Relaxed point defects in CuInGeTe4 (I-4)

Each is one defect in a periodic cell, named by the atoms that it adds and removes. Nearby atoms may have rearranged, and its site needn't be the most stable one. Unless it was free, the lattice is the bulk crystal's, which may come from another functional.

Te in place of one Cu atom (Cu7Ge8In8Te33, charge +3), relaxed in r2SCAN+rVV10:
56
Lattice="-12.3026 0 0 0 -12.3026 0 -6.1513 -6.1513 11.5808" pbc="T T T"
Cu -6.156 -6.215 0.025
Cu -12.309 -6.135 0.016
In -9.183 -3.129 0.013
In -3.122 -9.167 0.06
Te -4.656 -10.972 1.547
Te -7.651 -1.355 1.543
Te -7.637 -7.532 1.617
Te -1.489 -7.487 1.582
Te -4.681 -4.833 1.573
Te -10.886 -4.706 1.579
Te -10.594 -10.76 1.824
Te -1.93 -1.422 1.911
Ge -6.178 -3.104 2.85
Ge -6.135 -9.256 2.9
Ge -12.354 -9.128 3.001
Ge -12.365 -3.067 2.983
Te -10.634 -13.86 4.223
Te -4.42 -13.94 4.194
Te -4.427 -7.768 4.211
Te -10.55 -7.709 4.229
Te -7.88 -4.544 4.203
Te -14.006 -10.695 4.256
Te -7.831 -10.705 4.288
Te -14.023 -4.609 4.268
In -6.149 -6.153 5.706
In -6.119 -12.354 5.817
In -12.313 -12.292 5.837
Cu -15.371 -9.211 5.82
Cu -9.245 -9.213 5.819
In -12.26 -6.147 5.798
Cu -15.377 -3.089 5.796
Cu -9.264 -3.062 5.754
Te -13.794 -7.901 7.34
Te -7.71 -7.839 7.323
Te -4.57 -4.475 7.318
Te -13.899 -14.019 7.369
Te -7.801 -14.038 7.379
Te -10.732 -10.576 7.381
Te -4.56 -10.608 7.361
Te -10.73 -4.4 7.354
Ge -15.293 -6.148 8.543
Ge -9.208 -6.122 8.586
Ge -15.367 -12.313 8.702
Ge -9.252 -12.277 8.708
Te -16.943 -7.974 9.591
Te -7.492 -16.654 9.781
Te -13.692 -17 10.008
Te -17.106 -13.766 10.025
Te -10.944 -13.8 10.001
Te -13.647 -10.868 10.04
Te -7.525 -10.804 10.038
Te -10.883 -7.565 9.965
In -15.314 -15.293 11.516
In -9.327 -9.279 11.544
Te -18.391 -6.246 11.566
Cu -12.305 -6.171 11.555

Te in place of one Cu atom (Cu7Ge8In8Te33, charge +1), loosely relaxed in r2SCAN+rVV10:
56
Lattice="-12.3026 0 0 0 -12.3026 0 -6.1513 -6.1513 11.5808" pbc="T T T"
Cu -6.195 -12.292 0.015
In -9.18 -9.106 0.018
Te -11.521 -0.428 0.548
Te -4.671 -10.888 1.518
Te -1.587 -7.481 1.459
Te -4.619 -4.759 1.522
Te -7.563 -7.464 1.591
Te -10.889 -4.749 1.556
Te -7.685 -1.372 1.564
Te -1.695 -1.405 1.753
Te -10.427 -10.585 2.114
Ge -6.139 -3.068 2.836
Ge -6.092 -9.197 2.905
Ge -12.424 -9.056 2.933
Ge -12.399 -3.148 2.981
Te -4.368 -13.912 4.141
Te -10.683 -13.904 4.218
Te -14.048 -10.66 4.211
Te -10.627 -7.692 4.247
Te -14.104 -4.666 4.227
Te -7.861 -4.503 4.183
Te -7.716 -10.694 4.306
Te -4.436 -7.691 4.272
Cu -9.257 -9.246 5.747
Cu -9.23 -15.331 5.763
In -6.042 -12.36 5.8
In -12.353 -12.281 5.777
Cu -15.375 -9.202 5.821
In -12.311 -6.098 5.795
In -6.22 -6.128 5.776
Cu -3.132 -3.129 5.789
Te -13.905 -14.04 7.322
Te -7.706 -14.028 7.349
Te -10.738 -10.597 7.315
Te -13.859 -7.826 7.348
Te -7.881 -7.778 7.31
Te -10.822 -4.306 7.298
Te -4.527 -10.636 7.375
Te -4.67 -4.41 7.377
Ge -9.206 -12.279 8.614
Ge -15.388 -6.105 8.582
Ge -9.423 -6.082 8.601
Ge -15.352 -12.352 8.705
Te -16.957 -7.975 9.621
Te -10.892 -13.779 9.933
Te -11.086 -7.631 9.944
Te -13.757 -16.978 10.049
Te -17.112 -13.785 10.037
Te -13.62 -10.892 10.008
Te -7.536 -10.759 9.966
Te -7.682 -17.29 10.115
In -9.211 -15.414 11.45
In -9.318 -9.174 11.443
Cu -6.196 -12.254 11.54
Cu -12.207 -12.341 11.565
In -15.325 -9.306 11.562

Te in place of one Cu atom (Cu7Ge8In8Te33, charge +2, atomic moments summing to 0.6 μB), relaxed in r2SCAN+rVV10:
56
Lattice="-12.3026 0 0 0 -12.3026 0 -6.1513 -6.1513 11.5808" pbc="T T T"
Cu -6.172 -12.295 0.008
Cu -6.125 -6.206 0.008
Te -11.859 -0.428 0.347
Te -4.654 -10.935 1.548
Te -1.546 -7.496 1.523
Te -10.902 -4.703 1.546
Te -7.696 -1.353 1.534
Te -7.599 -7.514 1.605
Te -4.682 -4.8 1.561
Te -10.534 -10.694 1.928
Te -1.864 -1.44 1.889
Ge -6.209 -3.092 2.838
Ge -6.096 -9.218 2.915
Ge -12.383 -9.092 2.964
Ge -12.399 -3.119 3.001
Te -10.677 -13.877 4.22
Te -4.448 -13.938 4.161
Te -14.017 -10.671 4.234
Te -10.57 -7.699 4.219
Te -4.412 -7.714 4.246
Te -7.898 -4.534 4.213
Te -7.779 -10.692 4.272
Te -14.06 -4.667 4.259
In -6.174 -6.135 5.743
Cu -9.261 -15.331 5.764
In -12.336 -12.276 5.821
In -6.105 -12.347 5.799
Cu -15.361 -9.199 5.825
Cu -9.241 -9.22 5.782
In -12.259 -6.133 5.801
Cu -3.107 -3.102 5.762
Te -13.915 -14.033 7.329
Te -4.548 -10.63 7.345
Te -13.794 -7.878 7.347
Te -7.774 -7.813 7.327
Te -10.757 -4.368 7.349
Te -4.593 -4.443 7.339
Te -7.769 -13.992 7.357
Te -10.736 -10.567 7.352
Ge -15.298 -6.116 8.546
Ge -9.259 -6.09 8.618
Ge -15.375 -12.337 8.692
Ge -9.24 -12.26 8.677
Te -16.919 -7.962 9.555
Te -7.539 -16.866 9.875
Te -13.699 -16.974 10.026
Te -17.117 -13.78 10.031
Te -10.933 -13.779 9.972
Te -13.641 -10.895 10.013
Te -7.53 -10.775 10.019
Te -10.934 -7.564 9.988
In -9.256 -15.374 11.54
In -15.323 -15.28 11.544
In -15.336 -9.284 11.542
In -9.328 -9.248 11.524
Cu -6.186 -12.283 11.575

Te in place of one In atom (Cu8Ge8In7Te33, charge +1), relaxed in r2SCAN+rVV10:
56
Lattice="-12.3026 0 0 0 -12.3026 0 -6.1513 -6.1513 11.5808" pbc="T T T"
In -9.223 -9.219 0.003
In -3.075 -3.062 0.001
Cu -6.137 -0.017 0.025
Cu -0.037 -6.202 0.058
Te -10.805 -10.945 1.558
Te -4.621 -10.922 1.58
Te -1.541 -7.56 1.616
Te -7.639 -7.516 1.567
Te -10.788 -4.832 1.553
Te -4.664 -4.777 1.556
Te -7.654 -1.384 1.566
Te -1.478 -1.371 1.56
Ge -12.289 -3.109 2.831
Ge -12.292 -9.247 2.883
Ge -6.15 -9.224 2.878
Ge -6.157 -3.087 2.889
Te -10.461 -13.962 4.027
Te -4.464 -13.89 4.208
Te -7.857 -10.689 4.214
Te -4.432 -7.762 4.216
Te -10.61 -7.746 4.209
Te -7.826 -4.582 4.246
Te -13.997 -4.538 4.205
Te -14.03 -10.749 4.258
In -6.161 -12.294 5.768
Cu -15.372 -9.242 5.795
Cu -9.185 -9.177 5.793
In -6.116 -6.175 5.807
In -12.307 -6.14 5.766
Cu -9.239 -3.082 5.752
Cu -3.132 -3.106 5.765
Te -12.209 -12.366 5.881
Te -7.785 -13.958 7.331
Te -10.741 -4.433 7.345
Te -4.609 -10.584 7.359
Te -13.87 -7.851 7.35
Te -7.714 -7.839 7.386
Te -4.578 -4.448 7.371
Te -14.077 -14.12 7.463
Te -10.661 -10.342 7.482
Ge -15.466 -12.29 8.716
Ge -9.213 -12.209 8.678
Ge -15.363 -6.146 8.675
Ge -9.224 -6.116 8.668
Te -13.667 -16.979 10.034
Te -7.523 -16.951 10.007
Te -17.127 -13.808 10.044
Te -10.925 -13.722 9.965
Te -13.705 -10.834 9.995
Te -17.073 -7.616 9.999
Te -10.917 -7.624 10.001
Te -7.493 -10.819 10.072
In -9.252 -15.353 11.531
Cu -12.315 -12.298 11.571
In -15.396 -9.233 11.561
Cu -6.157 -6.146 11.568

Cu in place of one Te atom (Cu9Ge8In8Te31, charge +1), relaxed in r2SCAN+rVV10:
56
Lattice="-12.3026 0 0 0 -12.3026 0 -6.1513 -6.1513 11.5808" pbc="T T T"
Cu -6.118 -12.281 0.021
In -3.066 -9.188 0.058
Cu -12.318 -6.19 0.098
In -9.139 -3.124 0.07
In -9.494 -9.534 0.202
Cu -11.331 -10.985 1.287
Te -7.71 -7.632 1.456
Te -4.665 -4.777 1.535
Te -4.625 -10.929 1.609
Te -10.805 -4.757 1.616
Te -7.59 -1.374 1.595
Te -1.475 -1.246 1.586
Te -1.449 -7.596 1.693
Ge -12.254 -9.439 2.822
Ge -6.17 -9.204 2.86
Ge -6.121 -3.086 2.921
Ge -12.237 -2.974 2.882
Te -4.423 -13.894 4.244
Te -10.572 -13.735 4.194
Te -7.871 -10.675 4.201
Te -10.614 -7.873 4.163
Te -4.471 -7.714 4.204
Te -13.97 -4.459 4.17
Te -7.849 -4.539 4.25
Te -14.019 -10.723 4.316
In -12.296 -6.187 5.648
Cu -15.341 -15.361 5.82
Cu -9.25 -15.297 5.754
In -6.168 -12.288 5.752
Cu -9.198 -9.209 5.827
Cu -3.099 -9.153 5.791
In -6.14 -6.124 5.811
In -12.307 -12.292 5.878
Te -7.727 -13.983 7.347
Te -4.532 -10.622 7.33
Te -13.846 -7.832 7.322
Te -10.775 -4.434 7.264
Te -13.854 -14.045 7.433
Te -10.689 -10.58 7.403
Te -7.718 -7.827 7.389
Te -4.534 -4.431 7.375
Ge -9.233 -6.085 8.634
Ge -15.377 -12.342 8.738
Ge -9.186 -12.275 8.713
Ge -15.277 -6.092 8.666
Te -7.513 -16.861 9.964
Te -10.887 -13.79 10.018
Te -13.658 -10.823 9.996
Te -10.903 -7.565 10
Te -13.688 -16.925 10.125
Te -17.07 -13.799 10.123
Te -7.475 -10.826 10.09
Te -16.916 -7.611 10.058
Cu -6.344 -6.336 11.307
Cu -12.315 -12.328 11.563
In -9.218 -9.176 11.562

Cu in place of one Te atom (Cu9Ge8In8Te31, charge -1), relaxed in r2SCAN+rVV10:
56
Lattice="-12.3026 0 0 0 -12.3026 0 -6.1513 -6.1513 11.5808" pbc="T T T"
Cu -6.237 -6.205 0.034
In -3.02 -9.182 0.123
In -9.901 -10.178 0.203
Cu -12.343 -6.206 0.162
Te -7.852 -7.852 1.27
Te -1.345 -1.155 1.42
Te -4.695 -4.743 1.518
Te -7.616 -1.36 1.48
Te -4.66 -10.923 1.601
Te -10.815 -4.689 1.584
Te -1.292 -7.755 1.776
Cu -10.941 -11.582 2.211
Ge -6.251 -9.18 2.787
Ge -12.278 -2.907 2.809
Ge -6.163 -3.046 2.868
Ge -12.099 -9.643 3
Te -10.631 -13.555 4.066
Te -13.939 -4.434 4.129
Te -4.443 -13.858 4.186
Te -7.909 -10.67 4.193
Te -10.561 -7.773 4.214
Te -4.524 -7.761 4.189
Te -7.897 -4.528 4.158
Te -14.138 -10.722 4.382
Cu -15.345 -15.334 5.747
Cu -9.213 -15.253 5.694
In -6.163 -12.245 5.741
In -12.233 -6.112 5.666
In -6.154 -6.093 5.734
In -12.396 -12.226 5.899
Cu -9.183 -9.177 5.855
Cu -3.249 -9.221 5.882
Te -13.86 -7.83 7.218
Te -7.706 -13.975 7.324
Te -4.523 -4.428 7.304
Te -10.735 -4.338 7.299
Te -13.852 -14.075 7.416
Te -10.679 -10.573 7.416
Te -7.674 -7.789 7.39
Te -4.638 -10.665 7.49
Ge -15.235 -6.106 8.582
Ge -9.146 -6.012 8.638
Ge -9.192 -12.295 8.716
Ge -15.451 -12.46 8.775
Te -16.961 -7.571 9.909
Te -10.885 -7.491 9.934
Te -13.712 -10.891 9.969
Te -13.786 -16.868 10.089
Te -7.45 -16.85 10.054
Te -10.865 -13.773 10.087
Te -7.518 -10.859 10.149
Te -17.054 -13.885 10.287
Cu -12.28 -18.369 11.521
Cu -18.119 -18.278 11.531
In -15.355 -9.234 11.512
In -9.233 -9.114 11.544

Cu in place of one Te atom (Cu9Ge8In8Te31, charge -3), relaxed in r2SCAN+rVV10:
56
Lattice="-12.3026 0 0 0 -12.3026 0 -6.1513 -6.1513 11.5808" pbc="T T T"
Cu -11.896 -12.002 0.04
Cu -6.135 -6.046 0.024
In -2.91 -9.127 0.095
Cu -0.083 -6.363 0.111
In -9.834 -10.095 0.215
Te -7.778 -7.788 1.165
Te -1.356 -1.193 1.287
Te -4.649 -10.943 1.43
Te -10.808 -4.732 1.412
Te -7.664 -1.324 1.624
Te -4.615 -4.771 1.658
Te -1.395 -7.655 1.912
Cu -10.697 -11.449 2.28
Ge -6.243 -9.215 2.675
Ge -12.256 -2.925 2.677
Ge -6.151 -3.049 2.905
Ge -12.148 -9.618 2.973
Te -10.664 -13.564 4.011
Te -13.89 -4.37 4.11
Te -4.443 -13.819 4.203
Te -7.912 -10.635 4.155
Te -10.584 -7.753 4.208
Te -4.602 -7.805 4.173
Te -7.922 -4.538 4.152
Te -14.18 -10.772 4.338
Cu -9.274 -15.267 5.66
In -12.194 -6.033 5.675
Cu -15.307 -15.282 5.756
In -6.13 -12.17 5.77
Cu -3.276 -9.257 5.843
Cu -9.145 -9.103 5.836
In -6.267 -6.186 5.765
In -12.471 -12.308 5.865
Te -13.896 -7.794 7.114
Te -7.726 -13.971 7.234
Te -4.516 -4.484 7.189
Te -10.649 -10.647 7.26
Te -10.744 -4.331 7.337
Te -13.874 -14.04 7.498
Te -7.761 -7.747 7.507
Te -4.609 -10.662 7.556
Ge -15.265 -6.119 8.551
Ge -9.202 -12.32 8.66
Ge -15.381 -12.386 9.045
Ge -9.247 -5.995 8.973
Te -13.452 -10.592 9.932
Te -11.18 -7.808 9.89
Te -13.778 -16.913 10.04
Te -16.959 -7.513 9.978
Te -7.165 -16.603 10.085
Te -10.851 -13.747 10.097
Te -7.556 -10.918 10.143
Te -17.246 -14.14 10.175
In -15.258 -9.179 11.496
In -9.337 -9.169 11.498
Cu -12.362 -6.195 11.491

Cu in place of one Ge atom (Cu9Ge7In8Te32, charge -3), relaxed in r2SCAN+rVV10:
56
Lattice="-12.3026 0 0 0 -12.3026 0 -6.1513 -6.1513 11.5808" pbc="T T T"
In -3.011 -9.098 0.049
Cu -6.108 -6.182 0.017
In -3.066 -3.116 0.025
In -9.246 -3.034 0.009
In -9.261 -9.356 0.058
Te -4.652 -10.893 1.525
Te -7.645 -7.56 1.547
Te -10.837 -4.772 1.541
Te -10.864 -10.934 1.583
Te -1.469 -7.517 1.626
Te -4.59 -4.858 1.623
Te -1.478 -1.387 1.569
Te -7.71 -1.303 1.598
Ge -6.155 -3.073 2.837
Cu -12.275 -9.22 2.889
Ge -6.147 -9.232 2.881
Ge -12.298 -3.078 2.913
Te -4.445 -13.892 4.197
Te -7.854 -10.678 4.248
Te -14.013 -10.626 4.162
Te -10.58 -7.751 4.153
Te -7.879 -4.543 4.186
Te -10.648 -13.881 4.285
Te -4.466 -7.777 4.273
Te -13.953 -4.551 4.293
In -12.461 -12.217 5.707
In -12.183 -6.245 5.729
Cu -15.385 -15.355 5.806
Cu -9.232 -15.383 5.808
In -6.144 -12.308 5.771
Cu -3.108 -9.299 5.828
Cu -9.208 -9.141 5.794
In -6.198 -6.145 5.764
Te -10.725 -10.601 7.265
Te -13.902 -7.851 7.31
Te -4.591 -4.449 7.34
Te -13.878 -13.998 7.38
Te -7.723 -14.011 7.369
Te -4.6 -10.637 7.417
Te -7.717 -7.834 7.411
Te -10.728 -4.461 7.372
Ge -9.275 -12.288 8.634
Ge -15.375 -12.325 8.728
Ge -15.347 -6.138 8.655
Ge -9.237 -6.136 8.721
Te -7.555 -10.799 9.95
Te -17.063 -7.677 9.924
Te -13.644 -16.924 9.967
Te -10.935 -13.811 9.969
Te -7.543 -17.017 10.106
Te -17.049 -13.767 10.111
Te -13.667 -10.814 10.067
Te -10.94 -7.656 10.055
Cu -12.343 -18.434 11.578
Cu -6.247 -12.275 11.576
Cu -18.38 -6.239 11.564

Cu in place of one Ge atom (Cu9Ge7In8Te32, charge -2, atomic moments summing to 0.7 μB), relaxed in r2SCAN+rVV10:
56
Lattice="-12.3026 0 0 0 -12.3026 0 -6.1513 -6.1513 11.5808" pbc="T T T"
Cu -6.185 -12.283 0.01
In -9.26 -9.331 0.034
In -3.026 -9.124 0.016
Cu -6.12 -6.19 0.028
In -9.24 -3.059 0.014
In -3.073 -3.102 0.03
Te -4.643 -10.894 1.548
Te -10.84 -10.946 1.553
Te -7.665 -7.554 1.571
Te -1.529 -7.484 1.584
Te -4.603 -4.85 1.621
Te -10.836 -4.788 1.571
Te -1.471 -1.378 1.578
Te -7.699 -1.323 1.598
Cu -12.304 -9.2 2.745
Ge -6.156 -3.079 2.84
Ge -6.147 -9.225 2.889
Ge -12.299 -3.077 2.92
Te -4.451 -13.905 4.217
Te -7.854 -10.688 4.235
Te -13.945 -10.538 4.172
Te -10.682 -7.876 4.199
Te -7.872 -4.54 4.21
Te -10.635 -13.88 4.274
Te -4.467 -7.764 4.274
Te -13.968 -4.557 4.278
In -12.426 -12.223 5.71
In -12.205 -6.207 5.744
Cu -15.383 -15.368 5.811
Cu -9.222 -15.368 5.814
In -6.152 -12.306 5.775
Cu -3.096 -9.293 5.83
Cu -9.197 -9.158 5.801
In -6.187 -6.141 5.783
Te -10.715 -10.602 7.283
Te -13.891 -7.847 7.319
Te -13.882 -13.983 7.36
Te -7.719 -14.006 7.384
Te -4.595 -10.627 7.402
Te -7.715 -7.846 7.409
Te -10.714 -4.457 7.366
Te -4.582 -4.448 7.359
Ge -15.371 -12.312 8.719
Ge -9.273 -12.296 8.652
Ge -15.348 -6.145 8.67
Ge -9.233 -6.144 8.716
Te -17.059 -7.69 9.935
Te -13.642 -16.928 9.972
Te -10.954 -13.811 9.967
Te -7.562 -10.8 9.965
Te -7.534 -17.022 10.088
Te -17.055 -13.756 10.086
Te -13.658 -10.821 10.065
Te -10.94 -7.646 10.054
Cu -6.225 -12.267 11.578
Cu -18.384 -6.246 11.556

Cu in place of one In atom (Cu9Ge8In7Te32, charge -2), relaxed in r2SCAN+rVV10:
56
Lattice="-12.3026 0 0 0 -12.3026 0 -6.1513 -6.1513 11.5808" pbc="T T T"
Cu -12.301 -12.302 0.017
Cu -6.154 -12.301 0.004
In -9.255 -9.237 0.002
Cu -12.296 -6.167 0.009
In -3.057 -3.061 0.002
Te -10.804 -10.939 1.602
Te -4.62 -10.937 1.564
Te -7.627 -7.547 1.564
Te -1.477 -7.55 1.582
Te -4.668 -4.763 1.57
Te -10.818 -4.748 1.567
Te -7.675 -1.354 1.572
Te -1.495 -1.366 1.597
Ge -6.135 -9.251 2.891
Ge -6.161 -3.047 2.886
Ge -12.361 -9.295 2.968
Ge -12.248 -3.011 2.961
Te -4.45 -13.902 4.25
Te -7.852 -10.687 4.246
Te -4.441 -7.773 4.239
Te -10.612 -7.741 4.194
Te -13.998 -4.547 4.2
Te -7.866 -4.522 4.222
Te -10.759 -13.777 4.399
Te -13.849 -10.813 4.425
Cu -15.338 -15.364 5.815
Cu -9.256 -15.32 5.764
Cu -12.302 -12.308 5.798
In -6.157 -12.301 5.807
Cu -15.367 -9.281 5.786
Cu -9.27 -9.222 5.813
In -12.309 -6.154 5.758
In -6.169 -6.156 5.766
Te -13.795 -13.856 7.177
Te -10.815 -10.741 7.155
Te -13.892 -7.861 7.341
Te -4.561 -4.452 7.336
Te -10.719 -4.442 7.324
Te -7.746 -13.995 7.377
Te -4.572 -10.613 7.387
Te -7.747 -7.858 7.367
Ge -15.331 -12.368 8.617
Ge -9.285 -12.226 8.604
Ge -15.358 -6.137 8.674
Ge -9.255 -6.15 8.674
Te -7.543 -16.982 10.021
Te -13.664 -16.937 10.015
Te -17.073 -13.791 10.006
Te -10.93 -13.771 9.976
Te -13.675 -10.828 9.99
Te -7.544 -10.835 10.031
Te -10.941 -7.655 10.006
Te -17.063 -7.618 10.013
In -9.233 -15.339 11.561
Cu -12.301 -12.307 11.573
In -15.365 -9.241 11.56

Cu in place of one In atom (Cu9Ge8In7Te32, charge -1, atomic moments summing to 0.7 μB), relaxed in r2SCAN+rVV10:
56
Lattice="-12.3026 0 0 0 -12.3026 0 -6.1513 -6.1513 11.5808" pbc="T T T"
Cu -12.3 -12.299 0.012
Cu -6.156 -12.303 0.005
In -9.256 -9.233 0.015
Cu -12.298 -6.152 0.017
In -3.065 -3.067 0.021
Te -10.809 -10.946 1.602
Te -4.622 -10.943 1.565
Te -1.471 -7.571 1.565
Te -7.626 -7.541 1.564
Te -4.675 -4.766 1.587
Te -10.828 -4.723 1.574
Te -7.686 -1.357 1.565
Te -1.497 -1.35 1.59
Ge -6.134 -9.243 2.889
Ge -6.177 -3.05 2.894
Ge -12.345 -9.292 2.973
Ge -12.27 -2.996 2.972
Te -4.455 -13.903 4.239
Te -7.848 -10.704 4.229
Te -4.441 -7.767 4.239
Te -10.6 -7.734 4.186
Te -14.001 -4.552 4.197
Te -7.878 -4.534 4.228
Te -10.739 -13.785 4.44
Te -13.851 -10.811 4.44
Cu -15.345 -15.372 5.803
Cu -9.251 -15.343 5.786
Cu -12.299 -12.298 5.804
In -6.152 -12.301 5.804
Cu -3.075 -9.275 5.786
Cu -9.25 -9.221 5.789
In -12.303 -6.154 5.754
In -6.168 -6.153 5.775
Te -10.791 -10.738 7.131
Te -13.789 -13.882 7.157
Te -13.89 -7.854 7.336
Te -10.728 -4.456 7.347
Te -4.565 -4.441 7.335
Te -7.737 -14.001 7.377
Te -4.583 -10.601 7.387
Te -7.74 -7.87 7.359
Ge -15.318 -12.344 8.59
Ge -9.273 -12.243 8.608
Ge -9.256 -6.172 8.672
Ge -15.359 -6.128 8.666
Te -7.55 -16.996 10.013
Te -13.669 -16.941 10.025
Te -17.041 -13.752 10.015
Te -10.935 -13.763 9.979
Te -13.671 -10.831 9.994
Te -7.553 -10.834 10.033
Te -10.952 -7.674 10.014
Te -17.064 -7.603 10.001
In -9.241 -15.352 11.549
In -15.378 -9.236 11.545
Cu -12.298 -12.301 11.579

Ge in place of one Te atom (Cu8Ge9In8Te31, charge -2), relaxed in r2SCAN+rVV10:
56
Lattice="-12.3026 0 0 0 -12.3026 0 -6.1513 -6.1513 11.5808" pbc="T T T"
In -2.978 -9.185 0.049
Cu -0.042 -6.216 0.025
Cu -12.223 -0.135 0.078
In -9.383 -9.429 0.233
Ge -10.892 -11.126 1.529
Te -4.673 -10.896 1.531
Te -7.645 -7.522 1.469
Te -10.812 -4.774 1.529
Te -4.636 -4.799 1.608
Te -1.531 -1.414 1.568
Te -7.685 -1.325 1.585
Te -1.49 -7.514 1.702
Ge -12.185 -9.394 2.751
Ge -6.176 -9.178 2.836
Ge -12.304 -3.079 2.873
Ge -6.16 -3.056 2.862
Te -4.463 -13.875 4.218
Te -10.634 -13.828 4.186
Te -14.007 -10.661 4.233
Te -7.892 -10.674 4.163
Te -10.619 -7.779 4.187
Te -4.484 -7.738 4.234
Te -13.995 -4.534 4.231
Te -7.868 -4.52 4.208
In -12.27 -6.159 5.744
Cu -9.253 -15.322 5.759
Cu -3.079 -15.349 5.798
In -12.369 -12.292 5.78
In -6.174 -12.258 5.752
Cu -9.199 -9.188 5.794
Cu -3.111 -9.211 5.807
In -6.199 -6.148 5.789
Te -7.708 -14.01 7.338
Te -10.691 -10.622 7.315
Te -13.903 -7.808 7.33
Te -10.766 -4.402 7.295
Te -4.587 -4.437 7.339
Te -13.884 -14.001 7.394
Te -4.591 -10.609 7.366
Te -7.745 -7.81 7.402
Ge -15.388 -12.295 8.747
Ge -9.202 -12.306 8.658
Ge -15.35 -6.091 8.687
Ge -9.218 -6.032 8.769
Te -13.7 -16.901 10.043
Te -10.864 -13.798 10.014
Te -7.524 -10.838 10.033
Te -13.604 -10.744 9.986
Te -17.038 -7.651 9.968
Te -10.984 -7.662 9.997
Te -17.026 -13.842 10.104
Te -7.329 -16.959 10.221
Cu -12.253 -12.276 11.547
In -9.277 -9.243 11.547
In -15.341 -9.216 11.563
Cu -12.332 -6.144 11.561

Ge in place of one Cu atom (Cu7Ge9In8Te32, charge +3), relaxed in r2SCAN+rVV10:
56
Lattice="-12.3026 0 0 0 -12.3026 0 -6.1513 -6.1513 11.5808" pbc="T T T"
Cu -12.3 -6.154 0.018
In -3.163 -9.155 0.09
In -9.154 -3.15 0.086
Te -4.685 -10.952 1.579
Te -10.687 -10.948 1.641
Te -7.655 -7.512 1.583
Te -1.477 -7.516 1.589
Te -10.815 -4.802 1.599
Te -4.656 -4.787 1.568
Te -7.639 -1.352 1.577
Te -1.563 -1.38 1.616
Ge -6.165 -9.222 2.896
Ge -6.151 -3.077 2.886
Ge -12.378 -9.231 2.955
Ge -12.207 -3.072 2.964
Te -4.442 -13.913 4.235
Te -7.879 -10.69 4.227
Te -10.621 -7.776 4.225
Te -4.439 -7.755 4.204
Te -14.002 -4.518 4.199
Te -7.863 -4.547 4.201
Te -10.561 -13.843 4.275
Te -14.042 -10.745 4.253
In -6.154 -6.154 5.726
Cu -15.365 -15.384 5.804
In -12.314 -12.297 5.839
In -6.158 -12.307 5.78
Cu -15.378 -9.217 5.799
Cu -9.233 -9.215 5.811
In -12.324 -6.148 5.776
Cu -9.216 -3.082 5.793
Te -7.692 -7.872 7.338
Te -10.714 -4.442 7.345
Te -4.608 -4.429 7.319
Te -13.887 -14.022 7.383
Te -7.741 -14.012 7.365
Te -10.723 -10.578 7.38
Te -4.564 -10.592 7.353
Te -13.894 -7.858 7.37
Ge -9.234 -6.198 8.602
Ge -15.377 -6.088 8.605
Ge -15.38 -12.303 8.677
Ge -9.239 -12.296 8.678
Te -13.675 -16.999 9.995
Te -7.536 -16.84 9.95
Te -17.1 -13.772 10.01
Te -10.943 -13.799 9.984
Te -13.668 -10.819 9.999
Te -7.509 -10.84 10.016
Te -17.075 -7.741 9.961
Te -10.924 -7.597 9.989
In -15.31 -15.309 11.493
In -9.293 -9.29 11.487
Ge -18.445 -18.438 11.572
Cu -12.303 -12.318 11.575
Cu -12.311 -6.159 11.575

Ge in place of one Cu atom (Cu7Ge9In8Te32, charge +1), relaxed in r2SCAN+rVV10:
56
Lattice="-12.3026 0 0 0 -12.3026 0 -6.1513 -6.1513 11.5808" pbc="T T T"
In -3.067 -9.212 0.043
Cu -6.15 -6.241 0.007
In -3.175 -3.118 0.041
Cu -6.141 -0.01 0.002
Ge -12.245 -0.294 0.112
Te -10.869 -4.672 1.514
Te -7.673 -1.365 1.54
Te -4.642 -10.954 1.573
Te -7.64 -7.559 1.585
Te -1.518 -7.453 1.572
Te -4.718 -4.842 1.598
Te -10.782 -10.782 1.654
Te -1.883 -1.405 1.892
Ge -6.162 -9.269 2.909
Ge -6.244 -3.126 2.871
Ge -12.352 -3.032 2.933
Ge -12.335 -9.096 2.951
Te -4.534 -13.95 4.197
Te -10.611 -13.872 4.238
Te -13.99 -10.653 4.229
Te -7.853 -10.745 4.245
Te -4.46 -7.759 4.215
Te -10.526 -7.693 4.193
Te -7.932 -4.583 4.24
Te -13.971 -4.575 4.265
Cu -9.232 -15.351 5.815
In -12.309 -12.275 5.796
In -6.135 -12.325 5.818
Cu -15.358 -9.186 5.807
Cu -9.236 -9.231 5.781
In -6.161 -6.15 5.752
In -12.185 -6.104 5.786
Cu -3.101 -3.076 5.758
Te -13.918 -13.991 7.32
Te -4.571 -10.577 7.339
Te -7.708 -7.888 7.335
Te -13.764 -7.845 7.295
Te -4.563 -4.451 7.325
Te -7.76 -13.977 7.402
Te -10.746 -10.563 7.361
Te -10.668 -4.422 7.432
Ge -15.24 -6.104 8.538
Ge -15.378 -12.277 8.664
Ge -9.251 -12.256 8.692
Ge -9.19 -6.197 8.668
Te -16.88 -7.805 9.624
Te -13.647 -16.952 10.025
Te -7.468 -16.982 10.033
Te -10.908 -13.815 10
Te -17.097 -13.747 9.993
Te -13.639 -10.875 10.027
Te -10.922 -7.627 10.003
Te -7.554 -10.77 10.05
In -15.361 -15.319 11.514
In -15.334 -9.227 11.512
Cu -6.165 -12.282 11.571
